Relaxed structures from a DFT study of SiO adsorbed on Ir(111)

They can include metastable forms and reference structures, such as a clean host or a free molecule. Learned potentials proposed many of the starting structures, and made any amorphous part.

A slab (Ir96OSi), relaxed in rev-vdW-DF2 with the first 64 atoms held:
98
Lattice="10.9144 0 0 -5.4572 9.4522 0 0 0 27.5" pbc="T T F"
Ir 1.364 0.788 6
Ir 4.093 0.788 6
Ir 6.822 0.788 6
Ir 9.55 0.788 6
Ir 0 3.151 6
Ir 2.729 3.151 6
Ir 5.457 3.151 6
Ir 8.186 3.151 6
Ir -1.364 5.514 6
Ir 1.364 5.514 6
Ir 4.093 5.514 6
Ir 6.822 5.514 6
Ir -2.729 7.877 6
Ir 0 7.877 6
Ir 2.729 7.877 6
Ir 5.457 7.877 6
Ir 0 0 8.228
Ir 2.729 0 8.228
Ir 5.457 0 8.228
Ir 8.186 0 8.228
Ir -1.364 2.363 8.228
Ir 1.364 2.363 8.228
Ir 4.093 2.363 8.228
Ir 6.822 2.363 8.228
Ir -2.729 4.726 8.228
Ir 0 4.726 8.228
Ir 2.729 4.726 8.228
Ir 5.457 4.726 8.228
Ir -4.093 7.089 8.228
Ir -1.364 7.089 8.228
Ir 1.364 7.089 8.228
Ir 4.093 7.089 8.228
Ir 0 1.575 10.456
Ir 2.729 1.575 10.456
Ir 5.457 1.575 10.456
Ir 8.186 1.575 10.456
Ir -1.364 3.938 10.456
Ir 1.364 3.938 10.456
Ir 4.093 3.938 10.456
Ir 6.822 3.938 10.456
Ir -2.729 6.301 10.456
Ir 0 6.301 10.456
Ir 2.729 6.301 10.456
Ir 5.457 6.301 10.456
Ir -4.093 8.665 10.456
Ir -1.364 8.665 10.456
Ir 1.364 8.665 10.456
Ir 4.093 8.665 10.456
Ir 1.364 0.788 12.684
Ir 4.093 0.788 12.684
Ir 6.822 0.788 12.684
Ir 9.55 0.788 12.684
Ir 0 3.151 12.684
Ir 2.729 3.151 12.684
Ir 5.457 3.151 12.684
Ir 8.186 3.151 12.684
Ir -1.364 5.514 12.684
Ir 1.364 5.514 12.684
Ir 4.093 5.514 12.684
Ir 6.822 5.514 12.684
Ir -2.729 7.877 12.684
Ir 0 7.877 12.684
Ir 2.729 7.877 12.684
Ir 5.457 7.877 12.684
Ir -1.36 2.366 14.903
Ir 1.37 2.362 14.905
Ir 4.098 2.357 14.897
Ir 6.824 2.361 14.905
Ir -2.712 4.73 14.902
Ir -0.001 4.73 14.897
Ir 2.732 4.724 14.898
Ir 5.465 4.725 14.897
Ir -4.081 7.091 14.899
Ir -1.36 7.087 14.925
Ir 1.36 7.088 14.897
Ir 4.097 7.085 14.905
Ir -5.451 9.449 14.906
Ir -2.725 9.441 14.899
Ir 0.005 9.436 14.902
Ir 2.728 9.447 14.903
Ir 0.012 1.57 17.084
Ir 2.745 1.574 17.082
Ir 5.47 1.574 17.084
Ir 8.198 1.568 17.083
Ir -1.349 3.906 17.08
Ir 1.382 3.927 17.084
Ir 4.109 3.929 17.078
Ir 6.83 3.928 17.084
Ir -2.772 6.267 17.142
Ir 0.075 6.258 17.144
Ir 2.748 6.292 17.084
Ir 5.467 6.288 17.082
Ir -4.106 8.672 17.081
Ir -1.356 8.72 17.141
Ir 1.4 8.668 17.08
Ir 4.103 8.657 17.084
Si -1.34 7.075 18.903
O -1.342 7.077 20.44

A slab (Ir96OSi), relaxed in rev-vdW-DF2 with the first 64 atoms held:
98
Lattice="10.9144 0 0 -5.4572 9.4522 0 0 0 27.5" pbc="T T F"
Ir 1.364 0.788 6
Ir 4.093 0.788 6
Ir 6.822 0.788 6
Ir 9.55 0.788 6
Ir 0 3.151 6
Ir 2.729 3.151 6
Ir 5.457 3.151 6
Ir 8.186 3.151 6
Ir -1.364 5.514 6
Ir 1.364 5.514 6
Ir 4.093 5.514 6
Ir 6.822 5.514 6
Ir -2.729 7.877 6
Ir 0 7.877 6
Ir 2.729 7.877 6
Ir 5.457 7.877 6
Ir 0 0 8.228
Ir 2.729 0 8.228
Ir 5.457 0 8.228
Ir 8.186 0 8.228
Ir -1.364 2.363 8.228
Ir 1.364 2.363 8.228
Ir 4.093 2.363 8.228
Ir 6.822 2.363 8.228
Ir -2.729 4.726 8.228
Ir 0 4.726 8.228
Ir 2.729 4.726 8.228
Ir 5.457 4.726 8.228
Ir -4.093 7.089 8.228
Ir -1.364 7.089 8.228
Ir 1.364 7.089 8.228
Ir 4.093 7.089 8.228
Ir 0 1.575 10.456
Ir 2.729 1.575 10.456
Ir 5.457 1.575 10.456
Ir 8.186 1.575 10.456
Ir -1.364 3.938 10.456
Ir 1.364 3.938 10.456
Ir 4.093 3.938 10.456
Ir 6.822 3.938 10.456
Ir -2.729 6.301 10.456
Ir 0 6.301 10.456
Ir 2.729 6.301 10.456
Ir 5.457 6.301 10.456
Ir -4.093 8.665 10.456
Ir -1.364 8.665 10.456
Ir 1.364 8.665 10.456
Ir 4.093 8.665 10.456
Ir 1.364 0.788 12.684
Ir 4.093 0.788 12.684
Ir 6.822 0.788 12.684
Ir 9.55 0.788 12.684
Ir 0 3.151 12.684
Ir 2.729 3.151 12.684
Ir 5.457 3.151 12.684
Ir 8.186 3.151 12.684
Ir -1.364 5.514 12.684
Ir 1.364 5.514 12.684
Ir 4.093 5.514 12.684
Ir 6.822 5.514 12.684
Ir -2.729 7.877 12.684
Ir 0 7.877 12.684
Ir 2.729 7.877 12.684
Ir 5.457 7.877 12.684
Ir 0.003 -0.001 14.905
Ir 8.189 0.006 14.894
Ir -1.365 2.374 14.904
Ir 1.367 2.36 14.894
Ir 4.097 2.359 14.894
Ir 6.831 2.38 14.93
Ir -2.719 4.727 14.919
Ir -0.005 4.725 14.895
Ir 2.73 4.723 14.901
Ir 5.48 4.716 14.928
Ir -4.084 7.077 14.903
Ir -1.362 7.072 14.901
Ir 1.357 7.079 14.898
Ir 4.101 7.083 14.897
Ir -2.725 9.445 14.893
Ir 0.001 9.447 14.898
Ir 5.452 1.542 17.077
Ir 8.203 1.535 17.074
Ir 0.018 1.553 17.084
Ir 2.74 1.564 17.077
Ir 1.385 3.929 17.083
Ir 4.073 3.926 17.076
Ir 0.033 6.306 17.078
Ir 2.737 6.297 17.078
Ir 5.44 6.317 17.075
Ir -4.088 8.67 17.081
Ir -1.353 8.664 17.082
Ir 1.375 8.656 17.077
Ir 4.097 8.657 17.081
Ir -1.271 3.878 17.156
Ir 6.751 3.891 17.155
Ir -2.728 6.381 17.153
Si -2.569 4.795 18.878
O 6.986 4.01 19.285

A slab (Ir96OSi), relaxed in rev-vdW-DF2 with the first 64 atoms held:
98
Lattice="10.9144 0 0 -5.4572 9.4522 0 0 0 27.5" pbc="T T F"
Ir 1.364 0.788 6
Ir 4.093 0.788 6
Ir 6.822 0.788 6
Ir 9.55 0.788 6
Ir 0 3.151 6
Ir 2.729 3.151 6
Ir 5.457 3.151 6
Ir 8.186 3.151 6
Ir -1.364 5.514 6
Ir 1.364 5.514 6
Ir 4.093 5.514 6
Ir 6.822 5.514 6
Ir -2.729 7.877 6
Ir 0 7.877 6
Ir 2.729 7.877 6
Ir 5.457 7.877 6
Ir 0 0 8.228
Ir 2.729 0 8.228
Ir 5.457 0 8.228
Ir 8.186 0 8.228
Ir -1.364 2.363 8.228
Ir 1.364 2.363 8.228
Ir 4.093 2.363 8.228
Ir 6.822 2.363 8.228
Ir -2.729 4.726 8.228
Ir 0 4.726 8.228
Ir 2.729 4.726 8.228
Ir 5.457 4.726 8.228
Ir -4.093 7.089 8.228
Ir -1.364 7.089 8.228
Ir 1.364 7.089 8.228
Ir 4.093 7.089 8.228
Ir 0 1.575 10.456
Ir 2.729 1.575 10.456
Ir 5.457 1.575 10.456
Ir 8.186 1.575 10.456
Ir -1.364 3.938 10.456
Ir 1.364 3.938 10.456
Ir 4.093 3.938 10.456
Ir 6.822 3.938 10.456
Ir -2.729 6.301 10.456
Ir 0 6.301 10.456
Ir 2.729 6.301 10.456
Ir 5.457 6.301 10.456
Ir -4.093 8.665 10.456
Ir -1.364 8.665 10.456
Ir 1.364 8.665 10.456
Ir 4.093 8.665 10.456
Ir 1.364 0.788 12.684
Ir 4.093 0.788 12.684
Ir 6.822 0.788 12.684
Ir 9.55 0.788 12.684
Ir 0 3.151 12.684
Ir 2.729 3.151 12.684
Ir 5.457 3.151 12.684
Ir 8.186 3.151 12.684
Ir -1.364 5.514 12.684
Ir 1.364 5.514 12.684
Ir 4.093 5.514 12.684
Ir 6.822 5.514 12.684
Ir -2.729 7.877 12.684
Ir 0 7.877 12.684
Ir 2.729 7.877 12.684
Ir 5.457 7.877 12.684
Ir 10.912 0.001 14.886
Ir -1.361 2.361 14.905
Ir 1.371 2.353 14.903
Ir 4.095 2.353 14.904
Ir 6.825 2.361 14.906
Ir -2.724 4.722 14.883
Ir 0 4.728 14.904
Ir 2.733 4.723 14.896
Ir 5.467 4.73 14.904
Ir -4.078 7.092 14.916
Ir -1.367 7.091 14.916
Ir 1.362 7.088 14.904
Ir 4.104 7.088 14.903
Ir -2.724 9.438 14.916
Ir 0.006 9.45 14.883
Ir 2.732 9.45 14.905
Ir 0.009 1.569 17.079
Ir 2.739 1.594 17.089
Ir 5.471 1.567 17.08
Ir 8.194 1.57 17.085
Ir -1.353 3.929 17.08
Ir 1.377 3.93 17.079
Ir 4.107 3.93 17.082
Ir 6.836 3.931 17.08
Ir -2.713 6.254 17.147
Ir 0.036 6.281 17.091
Ir 2.742 6.294 17.079
Ir 5.446 6.283 17.089
Ir -4.119 8.68 17.15
Ir -1.315 8.675 17.147
Ir 1.378 8.659 17.08
Ir 4.103 8.659 17.079
Si -2.725 7.874 18.944
O -2.725 7.873 20.48
